Relaxed surfaces of MnTcO3 (R3c)

Miller indices refer to the conventional cell with roughly a = 5.3 Å, c = 13.8 Å. A slab's termination, or an adsorbate's site, needn't be the most stable one. Unless it was free, the lattice is the bulk crystal's, which may come from another functional.

A (11-23) slab (20 Mn, 60 O and 20 Tc atoms, net moment 2 μB), relaxed in r2SCAN+U with the first 40 atoms held:
100
Lattice="9.155 0 0 -3.0517 10.5575 0 0 0 26.2202" pbc="T T F"
O 1.575 2.064 10.927
O 0.049 7.342 10.927
Tc 3.052 0.664 10.993
O 3.101 4.72 10.957
Tc 1.526 5.943 10.993
O 1.575 9.999 10.957
O 4.347 2.221 11.199
O 2.821 7.499 11.199
O 7.81 2.263 11.272
O 6.284 7.542 11.272
Mn 7.629 4.556 11.796
Mn 6.103 9.834 11.796
Tc 4.577 3.965 12.137
Tc 3.052 9.244 12.137
O 6.284 0.565 12.9
Mn 1.526 2.578 12.939
O 4.759 5.844 12.9
Mn 0 7.857 12.939
O 2.821 0.608 12.973
O 1.296 5.886 12.973
O 0.049 0.765 13.245
O 6.153 3.387 13.215
O -1.477 6.043 13.245
O 4.627 8.666 13.215
Tc 7.629 1.988 13.281
Tc 6.103 7.266 13.281
O -0.23 3.544 13.486
O -1.756 8.823 13.486
O 3.233 3.586 13.56
O 1.707 8.865 13.56
Mn 4.577 0.6 14.083
Mn 3.052 5.879 14.083
Tc 1.526 0.01 14.425
Tc 0 5.288 14.425
O 1.707 1.888 15.187
Mn 6.103 3.901 15.227
O 0.181 7.167 15.187
Mn 4.577 9.18 15.227
O 7.399 1.931 15.261
O 5.873 7.21 15.261
O 6.38 0.652 7.299
Mn 4.683 7.596 7.926
O 5.001 3.207 8.289
Tc 5.143 1.37 8.389
O -0.319 8.644 8.441
O 3.205 8.782 8.385
Mn -1.486 10.34 8.45
O 1.287 3.536 8.45
O 7.874 3.596 8.549
Mn 0.091 5.007 8.588
O 4.632 5.803 8.644
O 6.093 8.812 8.585
Tc 4.39 10.287 8.733
O -0.089 0.956 8.829
Tc 6.285 4.651 8.831
O 3.465 0.75 8.877
Mn 3.077 4.379 8.892
O -1.538 6.139 8.852
O 1.573 6.133 8.974
Mn 1.494 8.394 9.37
Tc 0.095 2.616 9.832
Tc -1.497 7.938 9.794
O -1.364 9.81 10.617
O 0.181 4.506 10.704
O 5.919 4.601 10.686
O 4.348 9.966 10.705
Mn 4.576 6.553 10.764
Mn 6.069 1.255 10.865
O 4.648 2.114 15.52
O 3.028 7.312 15.491
Tc 1.529 8.598 15.531
O 0.058 9.992 15.513
Tc 3.058 3.288 15.622
O 1.489 4.642 15.611
O 4.34 4.865 15.688
O 2.835 10.149 15.732
O -1.24 4.614 15.837
O -2.882 10.208 15.786
Mn -0.034 2.714 15.974
Mn -1.703 7.583 16.697
Tc 6.085 1.409 16.793
Tc 4.429 6.545 16.82
Mn 1.311 6.178 17.378
O 4.659 8.323 17.351
O 2.701 2.808 17.522
O 6.41 3.118 17.512
O 1.456 8.402 17.501
Tc 0.312 0.226 17.686
O 6.018 5.914 17.692
Mn 0.242 10.15 17.705
O 7.598 0.517 17.815
Tc 7.48 4.734 17.752
O -1.531 9.335 17.847
O -0.582 6.313 17.901
O 3.195 5.97 17.966
O 4.945 0.552 18.099
Mn 3.158 9.438 18.062
O -0.035 3.617 18.25
Tc 1.18 2.246 18.37
O 0.987 0.872 19.536
